Relaxed structures from a DFT study of Pt on W's site in free-standing monolayer 2H-WSe2

They can include metastable forms and reference structures, such as a clean host or a free molecule. Learned potentials proposed many of the starting structures, and made any amorphous part.

A slab (PtSe72W35), relaxed in HSE06:
108
Lattice="19.7233 0 0 -9.8616 17.0809 0 0 0 19" pbc="T T F"
Se -6.499 13.222 7.726
Se 6.499 13.222 7.725
Se 9.862 13.261 7.73
Se -8.01 16.065 7.658
Se 8.009 16.065 7.657
Se 6.574 1.913 7.821
Se 9.862 1.906 7.812
Se 13.15 1.913 7.821
Se 8.216 4.746 7.815
Se 11.508 4.746 7.816
Se 4.925 4.754 7.83
Se 14.798 4.754 7.831
Se -3.276 7.584 7.82
Se 0 7.578 7.84
Se 3.276 7.584 7.819
Se 6.568 7.581 7.803
Se 9.862 7.581 7.797
Se 13.156 7.581 7.804
Se -4.907 10.412 7.787
Se -1.633 10.424 7.805
Se 1.632 10.424 7.804
Se 4.907 10.412 7.786
Se 8.207 10.416 7.767
Se 11.517 10.417 7.768
Se -3.254 13.27 7.787
Se 0 13.278 7.797
Se 3.254 13.27 7.787
Se -4.85 16.119 7.752
Se -1.625 16.137 7.803
Se 1.625 16.137 7.803
Se 4.849 16.119 7.751
Se 3.259 1.952 7.857
Se 16.464 1.952 7.858
Se -1.628 4.737 7.877
Se 1.628 4.737 7.876
Se 0 1.753 8.099
Pt 9.861 16.44 9.187
W 3.424 0.011 9.425
W 16.299 0.011 9.424
W -6.559 11.373 9.43
W 6.559 11.373 9.429
W 9.862 11.377 9.406
W -8.12 14.194 9.358
W -4.912 14.218 9.428
W 4.912 14.218 9.428
W 8.12 14.194 9.357
W 9.862 0.006 9.472
W 8.223 2.85 9.478
W 11.5 2.85 9.479
W 4.94 2.863 9.497
W 14.783 2.863 9.497
W -3.293 5.714 9.503
W 0 5.712 9.538
W 3.293 5.714 9.503
W 6.577 5.699 9.48
W 9.862 5.696 9.471
W 13.146 5.699 9.481
W -4.929 8.538 9.468
W -1.644 8.547 9.486
W 1.644 8.547 9.486
W 4.929 8.538 9.467
W 8.217 8.541 9.451
W 11.507 8.541 9.451
W -3.278 11.379 9.456
W 0 11.387 9.467
W 3.278 11.378 9.455
W -1.632 14.233 9.46
W 1.632 14.233 9.46
W -3.269 17.075 9.465
W 3.269 17.075 9.465
W -1.658 2.908 9.608
W 1.658 2.907 9.608
Se 9.861 13.317 11.009
Se -8.194 16.159 10.952
Se 8.194 16.157 10.953
Se 6.589 1.892 11.14
Se 9.862 1.899 11.142
Se 13.134 1.892 11.141
Se 8.224 4.751 11.139
Se 11.5 4.751 11.139
Se 6.584 7.606 11.129
Se 9.862 7.605 11.119
Se 13.14 7.606 11.13
Se -4.933 10.443 11.115
Se 4.933 10.443 11.115
Se -1.645 10.451 11.135
Se 1.645 10.451 11.134
Se 8.226 10.455 11.09
Se 11.497 10.455 11.09
Se -6.563 13.273 11.087
Se -3.283 13.28 11.109
Se 0 13.285 11.129
Se 3.283 13.28 11.108
Se 6.563 13.273 11.086
Se -4.894 16.096 11.126
Se -1.635 16.126 11.131
Se 1.635 16.126 11.131
Se 4.894 16.096 11.126
Se 3.32 1.876 11.163
Se 16.403 1.875 11.163
Se -1.668 4.821 11.216
Se 1.669 4.821 11.215
Se 4.945 4.761 11.158
Se 14.778 4.76 11.158
Se -3.297 7.617 11.151
Se 0 7.629 11.166
Se 3.298 7.617 11.15
Se 0.001 2.098 11.343

A slab (PtSe72W35, charge -1, net moment 1 μB), relaxed in r2SCAN+rVV10:
108
Lattice="19.7951 0 0 -9.8975 17.143 0 0 0 19" pbc="T T F"
Se 8.116 16.102 7.654
Se 9.882 1.903 7.85
Se 13.183 1.908 7.823
Se 16.507 1.94 7.82
Se -1.635 4.824 7.848
Se 11.543 4.76 7.841
Se 14.85 4.775 7.84
Se -3.297 7.634 7.847
Se 6.589 7.601 7.849
Se 9.897 7.606 7.839
Se 13.2 7.615 7.838
Se 8.239 10.447 7.821
Se -4.94 10.474 7.845
Se -1.649 10.482 7.849
Se 1.641 10.475 7.843
Se 4.935 10.459 7.826
Se 11.564 10.459 7.84
Se -6.559 13.322 7.846
Se -0.011 13.332 7.843
Se 3.275 13.318 7.812
Se 6.568 13.285 7.771
Se 9.931 13.282 7.799
Se 1.629 16.187 7.83
Se 4.888 16.177 7.767
Se 6.574 1.902 7.89
Se 4.935 4.745 7.89
Se 1.654 4.786 7.894
Se 8.236 4.752 7.86
Se 0.004 7.633 7.871
Se 3.296 7.621 7.863
Se -3.299 13.336 7.872
Se -4.947 16.188 7.891
Se -1.658 16.191 7.864
Se -0.042 1.937 8.028
Se 3.261 1.888 7.974
Se -8.3 16.148 8.048
W 8.252 14.225 9.384
W 4.94 14.28 9.444
W 6.565 17.12 9.376
W 8.247 2.852 9.531
W 11.544 2.853 9.502
W 14.835 2.854 9.486
W -3.297 5.739 9.517
W 6.595 5.712 9.53
W 9.897 5.709 9.51
W 13.196 5.714 9.503
W -1.654 8.589 9.521
W 1.654 8.59 9.526
W 4.949 8.578 9.513
W 8.245 8.558 9.5
W 11.549 8.557 9.502
W 14.844 8.572 9.508
W -6.579 11.422 9.514
W -3.294 11.42 9.52
W 0 11.434 9.513
W 3.297 11.427 9.494
W 6.582 11.414 9.478
W 9.887 11.403 9.484
W 11.572 14.122 9.55
W -1.639 14.283 9.525
W 1.647 14.282 9.495
W 0.003 17.14 9.514
W 3.287 17.135 9.48
W 4.951 2.861 9.577
W 1.631 2.979 9.63
W 18.058 2.994 9.56
W 0.003 5.749 9.556
W 3.304 5.742 9.553
W -4.936 14.28 9.553
W -6.525 17.07 9.625
W -3.286 17.134 9.552
Pt 0.587 0.373 9.796
Se 8.412 16.268 10.879
Se 16.472 1.848 11.128
Se 3.318 13.343 11.143
Se 9.836 13.298 11.146
Se 6.613 13.355 11.103
Se 4.979 16.182 11.107
Se 6.618 1.903 11.216
Se 9.911 1.901 11.18
Se 13.197 1.893 11.155
Se 4.959 4.782 11.217
Se 8.257 4.764 11.186
Se 11.55 4.756 11.168
Se 14.84 4.752 11.164
Se -1.678 4.853 11.242
Se -3.312 7.638 11.181
Se 6.602 7.628 11.179
Se 9.897 7.616 11.169
Se 13.193 7.612 11.171
Se -0.003 7.666 11.198
Se 3.311 7.66 11.198
Se -4.946 10.462 11.181
Se -1.644 10.486 11.187
Se 1.658 10.499 11.178
Se 4.952 10.493 11.165
Se 8.234 10.467 11.152
Se 11.538 10.462 11.161
Se -6.561 13.274 11.234
Se -3.276 13.315 11.194
Se 0.018 13.335 11.179
Se -1.618 16.183 11.196
Se 1.667 16.184 11.163
Se 3.313 1.914 11.256
Se -0.053 2.149 11.346
Se 1.668 4.872 11.263
Se -8.114 16.033 11.32
Se -4.869 16.157 11.26

A slab (PtSe72W35, charge -1, net moment 3 μB), relaxed in r2SCAN+rVV10:
108
Lattice="19.7951 0 0 -9.8975 17.143 0 0 0 19" pbc="T T F"
Se 8.065 16.086 7.664
Se 13.19 1.907 7.843
Se 4.928 10.452 7.846
Se 8.246 10.471 7.843
Se 3.256 13.31 7.831
Se 6.52 13.265 7.77
Se 1.618 16.186 7.846
Se 4.853 16.16 7.772
Se 6.589 1.906 7.904
Se 9.889 1.908 7.867
Se 16.53 1.918 7.86
Se -1.633 4.821 7.859
Se 1.658 4.783 7.906
Se 4.945 4.754 7.904
Se 8.243 4.76 7.877
Se 11.547 4.765 7.86
Se 14.854 4.771 7.857
Se -3.297 7.63 7.866
Se 0.005 7.628 7.886
Se 3.297 7.618 7.878
Se 6.596 7.612 7.867
Se 9.899 7.619 7.86
Se 13.198 7.621 7.855
Se -4.938 10.474 7.867
Se -1.65 10.477 7.864
Se 1.635 10.468 7.858
Se 11.558 10.481 7.857
Se -6.538 13.318 7.856
Se -3.289 13.334 7.887
Se -0.014 13.326 7.858
Se 9.925 13.361 7.863
Se -4.927 16.188 7.906
Se -1.652 16.191 7.878
Se -0.034 1.926 8.021
Se 3.289 1.9 7.971
Se -8.249 16.152 8.024
W 8.133 14.237 9.409
W 6.503 17.076 9.409
W 9.899 0 9.531
W 8.256 2.859 9.547
W 11.55 2.856 9.519
W 14.841 2.853 9.505
W -3.295 5.733 9.534
W 6.603 5.722 9.547
W 9.901 5.718 9.528
W 13.2 5.718 9.521
W -1.652 8.585 9.538
W 1.654 8.586 9.542
W 4.949 8.573 9.531
W 8.247 8.576 9.519
W 11.552 8.575 9.521
W 14.844 8.57 9.526
W -6.58 11.425 9.534
W -3.288 11.42 9.538
W -0.003 11.428 9.53
W 3.286 11.421 9.513
W 6.574 11.417 9.498
W 9.891 11.428 9.505
W -1.635 14.283 9.542
W 1.635 14.28 9.513
W 4.919 14.268 9.465
W 3.275 17.13 9.498
W 4.963 2.866 9.587
W -1.691 2.999 9.576
W 1.663 2.967 9.632
W 0.001 5.742 9.568
W 3.304 5.741 9.566
W -8.139 14.18 9.576
W -4.924 14.273 9.569
W -6.496 17.102 9.632
W -3.274 17.135 9.566
Pt 0.595 0.346 9.776
Se 8.328 16.236 10.917
Se 16.492 1.838 11.131
Se 6.564 13.337 11.15
Se 9.837 13.368 11.128
Se 4.936 16.162 11.147
Se 6.627 1.908 11.23
Se 9.916 1.906 11.198
Se 13.203 1.893 11.172
Se 14.843 4.75 11.182
Se 4.966 4.787 11.23
Se 8.262 4.771 11.204
Se 11.554 4.761 11.185
Se -3.31 7.634 11.197
Se 6.608 7.636 11.198
Se 9.9 7.628 11.185
Se 13.193 7.618 11.189
Se -0.001 7.658 11.213
Se 3.309 7.653 11.215
Se -4.941 10.46 11.197
Se -1.643 10.48 11.206
Se 1.652 10.491 11.198
Se 4.944 10.485 11.182
Se 8.24 10.49 11.172
Se 11.534 10.482 11.182
Se -3.266 13.315 11.213
Se 0.014 13.329 11.198
Se 3.297 13.333 11.163
Se -1.615 16.184 11.215
Se 1.655 16.183 11.182
Se 3.331 1.924 11.267
Se -0.042 2.107 11.336
Se -1.672 4.851 11.26
Se 1.668 4.855 11.271
Se -6.531 13.269 11.263
Se -8.095 16.055 11.333
Se -4.859 16.161 11.271

A slab (PtSe72W35, charge -1, net moment 1 μB), relaxed in HSE06:
108
Lattice="19.7233 0 0 -9.8616 17.0809 0 0 0 19" pbc="T T F"
Se 8.086 16.035 7.655
Se 13.14 1.902 7.828
Se 16.457 1.931 7.832
Se 11.503 4.742 7.846
Se 14.799 4.758 7.845
Se 9.861 7.576 7.842
Se 13.153 7.586 7.842
Se -4.921 10.438 7.848
Se 1.635 10.441 7.846
Se 4.917 10.422 7.828
Se 8.208 10.405 7.825
Se 11.525 10.416 7.844
Se 6.549 13.236 7.776
Se 9.897 13.219 7.799
Se -0.011 13.287 7.846
Se 3.265 13.272 7.817
Se 1.624 16.13 7.834
Se 4.871 16.117 7.769
Se 6.549 1.895 7.895
Se 9.847 1.897 7.854
Se 4.916 4.728 7.894
Se 8.206 4.734 7.865
Se -1.629 4.816 7.854
Se 1.649 4.779 7.899
Se -3.285 7.612 7.852
Se 0.004 7.611 7.874
Se 3.285 7.597 7.866
Se 6.564 7.572 7.853
Se -1.643 10.448 7.853
Se -6.54 13.275 7.852
Se -3.29 13.29 7.876
Se -4.934 16.13 7.894
Se -1.654 16.134 7.868
Se -0.036 1.944 8.035
Se 3.246 1.882 7.981
Se -8.292 16.097 8.066
W 4.924 14.231 9.444
W 8.235 14.156 9.387
W 6.542 17.046 9.376
W 9.865 -0.001 9.514
W 8.218 2.841 9.531
W 11.503 2.842 9.503
W 14.785 2.845 9.489
W -3.287 5.726 9.519
W 6.571 5.69 9.531
W 9.861 5.687 9.51
W 13.151 5.692 9.505
W -4.933 8.544 9.509
W 4.932 8.549 9.513
W 8.215 8.522 9.5
W 11.508 8.522 9.503
W -1.647 8.563 9.522
W 1.648 8.564 9.526
W -6.552 11.379 9.515
W -3.283 11.381 9.521
W 0.001 11.396 9.513
W 3.287 11.387 9.494
W 6.557 11.371 9.478
W 9.852 11.353 9.484
W 11.517 14.065 9.55
W -1.634 14.233 9.525
W 1.642 14.232 9.495
W 3.279 17.074 9.48
W 4.932 2.851 9.578
W -1.717 2.996 9.567
W 1.627 2.979 9.633
W 0.004 5.738 9.558
W 3.293 5.728 9.553
W -4.92 14.231 9.553
W -6.507 17.007 9.625
W -3.278 17.072 9.552
Pt 0.563 0.381 9.804
Se 8.387 16.201 10.877
Se 16.42 1.835 11.121
Se 8.202 10.424 11.148
Se 9.799 13.233 11.147
Se 3.308 13.296 11.139
Se 6.592 13.304 11.099
Se 4.963 16.122 11.106
Se 6.594 1.896 11.213
Se 9.875 1.894 11.178
Se 13.153 1.886 11.152
Se 8.227 4.746 11.183
Se 11.51 4.738 11.165
Se 14.788 4.736 11.163
Se 4.941 4.766 11.214
Se -1.673 4.85 11.242
Se -3.3 7.618 11.18
Se -0.002 7.646 11.197
Se 3.3 7.638 11.195
Se 6.578 7.599 11.176
Se 9.861 7.586 11.166
Se 13.147 7.584 11.168
Se -4.927 10.426 11.179
Se 11.499 10.42 11.157
Se -1.637 10.453 11.184
Se 1.653 10.466 11.175
Se 4.934 10.456 11.162
Se -6.542 13.227 11.229
Se -3.266 13.27 11.19
Se 0.018 13.289 11.176
Se -1.614 16.125 11.192
Se 1.661 16.127 11.159
Se 3.299 1.907 11.252
Se -0.048 2.16 11.345
Se 1.663 4.866 11.262
Se -8.099 15.976 11.304
Se -4.855 16.098 11.257

A slab (PtSe72W35, charge -1, net moment 3 μB), relaxed in HSE06:
108
Lattice="19.7233 0 0 -9.8616 17.0809 0 0 0 19" pbc="T T F"
Se 8.031 16.024 7.674
Se 13.141 1.899 7.849
Se 8.215 10.432 7.849
Se 6.497 13.217 7.779
Se 3.245 13.261 7.836
Se 4.834 16.1 7.78
Se 6.566 1.898 7.908
Se 9.853 1.9 7.871
Se 16.469 1.912 7.87
Se 4.927 4.738 7.908
Se 8.213 4.742 7.881
Se 11.504 4.747 7.865
Se -1.629 4.805 7.863
Se 1.652 4.769 7.909
Se 14.799 4.753 7.863
Se -3.285 7.604 7.87
Se 0.004 7.602 7.889
Se 3.285 7.591 7.881
Se 6.571 7.584 7.871
Se 9.863 7.591 7.865
Se 13.15 7.593 7.86
Se -4.92 10.435 7.87
Se -1.643 10.439 7.868
Se 1.63 10.431 7.863
Se 4.909 10.415 7.851
Se 11.515 10.441 7.863
Se -6.515 13.268 7.862
Se -3.276 13.284 7.89
Se -0.014 13.278 7.863
Se 9.889 13.309 7.871
Se -4.906 16.127 7.909
Se -1.645 16.131 7.882
Se 1.612 16.126 7.851
Se -0.031 1.92 8.028
Se 3.278 1.893 7.976
Se -8.215 16.095 8.029
W 8.104 14.181 9.417
W 6.473 17.013 9.416
W 9.863 0 9.532
W 8.226 2.848 9.547
W 11.506 2.845 9.521
W 14.785 2.844 9.508
W -3.284 5.714 9.535
W 6.579 5.701 9.547
W 9.865 5.696 9.529
W 13.151 5.697 9.522
W 4.93 8.542 9.532
W 8.216 8.544 9.521
W 11.509 8.542 9.522
W 14.79 8.539 9.527
W -1.647 8.555 9.538
W 1.648 8.555 9.542
W -6.555 11.38 9.535
W -3.277 11.378 9.539
W -0.003 11.386 9.531
W 3.274 11.379 9.515
W 6.548 11.373 9.501
W 9.855 11.383 9.508
W -1.629 14.231 9.542
W 1.629 14.227 9.515
W 4.899 14.216 9.47
W 3.261 17.067 9.501
W 4.947 2.857 9.587
W -1.684 2.99 9.577
W 1.66 2.96 9.631
W 0 5.725 9.568
W 3.292 5.723 9.566
W -8.112 14.129 9.578
W -4.904 14.219 9.569
W -6.468 17.039 9.631
W -3.26 17.071 9.566
Pt 0.589 0.341 9.775
Se 8.29 16.173 10.92
Se 16.43 1.832 11.13
Se 9.801 13.315 11.128
Se 4.913 16.102 11.149
Se 6.604 1.9 11.226
Se 9.879 1.898 11.195
Se 13.153 1.886 11.171
Se 11.512 4.743 11.183
Se 14.789 4.734 11.18
Se 4.947 4.77 11.226
Se 8.232 4.753 11.201
Se -3.298 7.608 11.195
Se -0.001 7.631 11.21
Se 3.297 7.626 11.212
Se 6.583 7.607 11.195
Se 9.863 7.599 11.183
Se 13.145 7.59 11.187
Se -4.923 10.422 11.195
Se -1.638 10.442 11.203
Se 4.924 10.446 11.181
Se 8.209 10.449 11.171
Se 11.493 10.442 11.18
Se 1.645 10.453 11.196
Se -3.254 13.265 11.211
Se 0.013 13.28 11.196
Se 3.283 13.283 11.163
Se 6.538 13.285 11.15
Se -1.609 16.124 11.212
Se 1.647 16.123 11.181
Se 3.32 1.917 11.262
Se -0.04 2.102 11.326
Se -1.667 4.836 11.257
Se 1.662 4.841 11.267
Se -6.507 13.219 11.259
Se -8.062 15.997 11.325
Se -4.838 16.1 11.268

A slab (PtSe72W35, charge -2), relaxed in r2SCAN+rVV10:
108
Lattice="19.7951 0 0 -9.8975 17.143 0 0 0 19" pbc="T T F"
Se 8.137 16.126 7.658
Se 13.174 1.908 7.834
Se 16.477 1.955 7.82
Se -1.637 4.812 7.849
Se 11.538 4.762 7.848
Se 9.894 7.61 7.848
Se 13.197 7.619 7.846
Se 1.643 10.472 7.847
Se 4.938 10.464 7.834
Se 8.24 10.454 7.834
Se -6.549 13.319 7.849
Se -0.007 13.329 7.847
Se 3.282 13.323 7.822
Se 6.578 13.302 7.778
Se 9.931 13.291 7.819
Se 1.634 16.187 7.834
Se 4.912 16.188 7.778
Se 6.567 1.896 7.898
Se 9.876 1.901 7.856
Se 4.926 4.739 7.898
Se 1.642 4.769 7.899
Se 8.23 4.751 7.867
Se 14.846 4.782 7.852
Se -3.296 7.631 7.853
Se 0.001 7.623 7.879
Se 3.293 7.615 7.869
Se 6.585 7.602 7.856
Se -4.936 10.473 7.853
Se -1.645 10.478 7.853
Se 11.565 10.465 7.852
Se -3.295 13.332 7.879
Se -4.947 16.18 7.899
Se -1.656 16.187 7.869
Se 3.25 1.876 7.986
Se -0.077 1.892 8.07
Se -8.299 16.13 8.071
W 16.451 0.031 9.398
W 8.253 14.23 9.398
W 8.24 2.849 9.535
W 11.533 2.856 9.507
W 14.825 2.857 9.497
W -3.285 5.741 9.523
W 6.588 5.711 9.535
W 9.892 5.711 9.516
W 13.189 5.719 9.51
W -4.949 8.571 9.515
W -1.655 8.587 9.526
W 1.652 8.588 9.53
W 4.946 8.578 9.518
W 8.24 8.559 9.507
W 11.547 8.561 9.51
W -6.568 11.427 9.523
W -3.288 11.416 9.526
W 0.004 11.431 9.517
W 3.296 11.427 9.499
W 6.58 11.427 9.487
W 9.887 11.41 9.497
W -1.634 14.279 9.53
W 1.647 14.284 9.499
W 4.95 14.286 9.451
W 0.004 17.137 9.518
W 3.289 17.128 9.486
W 4.942 2.853 9.584
W 1.62 2.972 9.641
W 18.006 2.992 9.567
W -0.002 5.736 9.563
W 3.292 5.736 9.557
W 11.594 14.096 9.567
W -4.931 14.273 9.563
W -6.514 17.06 9.641
W -3.284 17.126 9.557
Pt 0.611 0.354 9.82
Se 8.441 16.302 10.869
Se 3.321 13.345 11.145
Se 6.615 13.365 11.115
Se 4.985 16.189 11.114
Se 6.613 1.898 11.219
Se 9.904 1.899 11.184
Se 13.183 1.893 11.158
Se 16.438 1.862 11.156
Se 4.951 4.778 11.219
Se 8.25 4.763 11.19
Se 11.545 4.758 11.174
Se 14.836 4.762 11.168
Se -3.309 7.636 11.187
Se 6.596 7.627 11.184
Se 9.893 7.618 11.174
Se 13.192 7.616 11.176
Se -0.004 7.658 11.2
Se 3.306 7.655 11.2
Se -4.939 10.459 11.187
Se -1.638 10.482 11.192
Se 1.659 10.497 11.183
Se 4.951 10.496 11.168
Se 8.231 10.47 11.158
Se 11.542 10.466 11.169
Se -3.267 13.31 11.2
Se 0.023 13.331 11.183
Se 9.832 13.303 11.157
Se -1.614 16.178 11.2
Se 1.668 16.183 11.168
Se 3.305 1.908 11.265
Se -0.078 2.129 11.342
Se -1.681 4.844 11.257
Se 1.659 4.861 11.272
Se -6.543 13.265 11.257
Se -8.094 16.011 11.341
Se -4.858 16.148 11.272

A slab (PtSe72W35, charge -2, net moment 2 μB), relaxed in r2SCAN+rVV10:
108
Lattice="19.7951 0 0 -9.8975 17.143 0 0 0 19" pbc="T T F"
Se 8.108 16.083 7.655
Se 4.858 16.153 7.744
Se 13.206 1.903 7.832
Se 14.868 4.762 7.849
Se -1.631 4.853 7.832
Se 9.901 7.604 7.845
Se 13.205 7.609 7.844
Se 8.238 10.448 7.83
Se -4.943 10.478 7.848
Se 1.635 10.478 7.845
Se 4.932 10.459 7.829
Se 11.564 10.457 7.846
Se -6.565 13.327 7.844
Se -0.017 13.333 7.843
Se 3.266 13.311 7.816
Se 6.56 13.281 7.778
Se 9.927 13.279 7.803
Se 1.622 16.185 7.835
Se 6.579 1.904 7.894
Se 9.891 1.903 7.854
Se 16.569 1.9 7.88
Se 1.656 4.805 7.898
Se 4.936 4.752 7.895
Se 8.241 4.752 7.866
Se 11.554 4.755 7.851
Se -3.297 7.64 7.857
Se 0.005 7.644 7.877
Se 3.298 7.629 7.866
Se 6.591 7.603 7.856
Se -1.653 10.487 7.85
Se -3.304 13.339 7.874
Se -4.953 16.191 7.889
Se -1.663 16.192 7.865
Se 3.27 1.897 7.971
Se -0.036 1.966 8.028
Se -8.316 16.15 8.041
W 8.248 14.205 9.395
W 4.921 14.279 9.448
W 6.513 17.017 9.398
W 11.556 2.845 9.507
W 14.855 2.845 9.496
W 8.255 2.852 9.534
W -3.286 5.742 9.526
W 6.598 5.713 9.535
W 9.903 5.707 9.515
W 13.211 5.708 9.51
W -4.953 8.578 9.513
W -1.653 8.6 9.527
W 1.655 8.601 9.53
W 4.949 8.582 9.518
W 8.248 8.557 9.506
W 11.554 8.554 9.507
W -6.579 11.429 9.516
W -3.297 11.423 9.522
W -0.006 11.438 9.516
W 3.29 11.423 9.498
W 6.572 11.413 9.483
W 9.888 11.404 9.49
W 11.566 14.121 9.549
W -1.642 14.285 9.526
W 1.638 14.277 9.497
W -0.003 17.14 9.516
W 3.289 17.123 9.484
W 4.954 2.863 9.578
W 1.66 3.002 9.633
W -1.674 3.07 9.578
W -0.004 5.764 9.564
W 3.303 5.758 9.557
W -4.943 14.282 9.552
W -6.523 17.082 9.621
W -3.29 17.131 9.552
Pt 0.606 0.401 9.778
Se 8.38 16.255 10.874
Se 16.525 1.816 11.1
Se 3.306 13.334 11.146
Se 6.6 13.35 11.109
Se 4.941 16.153 11.147
Se 6.621 1.903 11.215
Se 9.917 1.899 11.184
Se 13.216 1.885 11.159
Se 14.855 4.742 11.172
Se 4.959 4.785 11.218
Se 8.261 4.762 11.189
Se 11.561 4.751 11.17
Se -3.312 7.648 11.185
Se 6.604 7.629 11.182
Se 9.902 7.614 11.173
Se 13.199 7.609 11.175
Se 0 7.68 11.204
Se 3.312 7.669 11.204
Se -4.949 10.469 11.184
Se -1.648 10.494 11.192
Se 1.652 10.505 11.184
Se 4.948 10.494 11.171
Se 8.233 10.468 11.155
Se 11.541 10.463 11.163
Se -6.567 13.282 11.235
Se -3.283 13.32 11.193
Se 0.01 13.336 11.183
Se 9.834 13.297 11.151
Se -1.625 16.183 11.198
Se 1.658 16.181 11.163
Se 3.32 1.916 11.255
Se -0.037 2.158 11.345
Se -1.672 4.893 11.28
Se 1.671 4.887 11.269
Se -8.139 16.039 11.31
Se -4.881 16.159 11.259

A slab (PtSe72W35, charge -2), relaxed in HSE06:
108
Lattice="19.7233 0 0 -9.8616 17.0809 0 0 0 19" pbc="T T F"
Se 8.111 16.07 7.666
Se 13.125 1.902 7.838
Se 16.413 1.954 7.825
Se 4.922 10.427 7.838
Se 8.21 10.415 7.838
Se 9.898 13.236 7.825
Se 3.275 13.278 7.827
Se 6.56 13.256 7.784
Se 1.63 16.129 7.838
Se 4.898 16.133 7.784
Se 6.543 1.89 7.903
Se 9.84 1.895 7.86
Se 4.908 4.721 7.903
Se 8.2 4.734 7.871
Se 11.496 4.746 7.851
Se -1.632 4.796 7.857
Se 1.637 4.755 7.903
Se 14.792 4.768 7.857
Se -3.282 7.607 7.856
Se 0.002 7.597 7.883
Se 3.282 7.589 7.873
Se 6.561 7.573 7.859
Se 9.858 7.582 7.851
Se 13.15 7.592 7.85
Se -4.915 10.434 7.856
Se -1.637 10.442 7.858
Se 1.64 10.436 7.851
Se 11.525 10.426 7.857
Se -6.524 13.269 7.858
Se -3.281 13.284 7.883
Se -0.004 13.283 7.851
Se -4.925 16.12 7.903
Se -1.648 16.128 7.873
Se 3.236 1.868 7.995
Se -0.076 1.881 8.084
Se -8.271 16.074 8.084
W 16.392 0.04 9.402
W 8.231 14.175 9.402
W 8.21 2.839 9.536
W 11.489 2.847 9.508
W 14.767 2.851 9.499
W -3.276 5.726 9.525
W 6.564 5.69 9.536
W 9.856 5.69 9.516
W 13.14 5.7 9.511
W -4.929 8.541 9.515
W 4.93 8.548 9.518
W 8.21 8.526 9.508
W 11.506 8.529 9.511
W -1.648 8.558 9.527
W 1.647 8.559 9.53
W -6.54 11.38 9.525
W -3.274 11.375 9.527
W 0.007 11.391 9.517
W 3.287 11.388 9.5
W 6.558 11.385 9.487
W 9.853 11.363 9.499
W -1.626 14.228 9.53
W 1.644 14.234 9.5
W 4.937 14.237 9.453
W 0.006 17.076 9.518
W 3.277 17.067 9.487
W 4.924 2.843 9.586
W 1.613 2.967 9.642
W 17.937 2.98 9.571
W 0 5.719 9.564
W 3.281 5.717 9.559
W 11.549 14.043 9.57
W -4.908 14.221 9.564
W -6.485 16.994 9.642
W -3.27 17.064 9.559
Pt 0.607 0.351 9.829
Se 8.418 16.247 10.867
Se 3.313 13.3 11.142
Se 6.595 13.317 11.112
Se 4.969 16.134 11.113
Se 6.59 1.891 11.217
Se 9.868 1.893 11.181
Se 13.133 1.887 11.156
Se 16.372 1.86 11.156
Se 8.22 4.746 11.187
Se 11.502 4.741 11.171
Se 14.781 4.748 11.166
Se 4.933 4.761 11.217
Se -3.296 7.612 11.186
Se -0.003 7.633 11.198
Se 3.296 7.63 11.197
Se 6.573 7.599 11.181
Se 9.858 7.59 11.171
Se 13.145 7.589 11.174
Se -4.917 10.42 11.186
Se -1.629 10.446 11.189
Se 8.201 10.43 11.156
Se 11.503 10.426 11.166
Se 1.656 10.461 11.18
Se 4.935 10.459 11.166
Se 9.796 13.248 11.156
Se -3.252 13.261 11.198
Se 0.026 13.284 11.18
Se -1.605 16.12 11.197
Se 1.664 16.125 11.166
Se 3.292 1.901 11.261
Se -0.08 2.126 11.334
Se -1.677 4.83 11.252
Se 1.654 4.849 11.271
Se -6.517 13.213 11.252
Se -8.061 15.948 11.334
Se -4.835 16.088 11.271
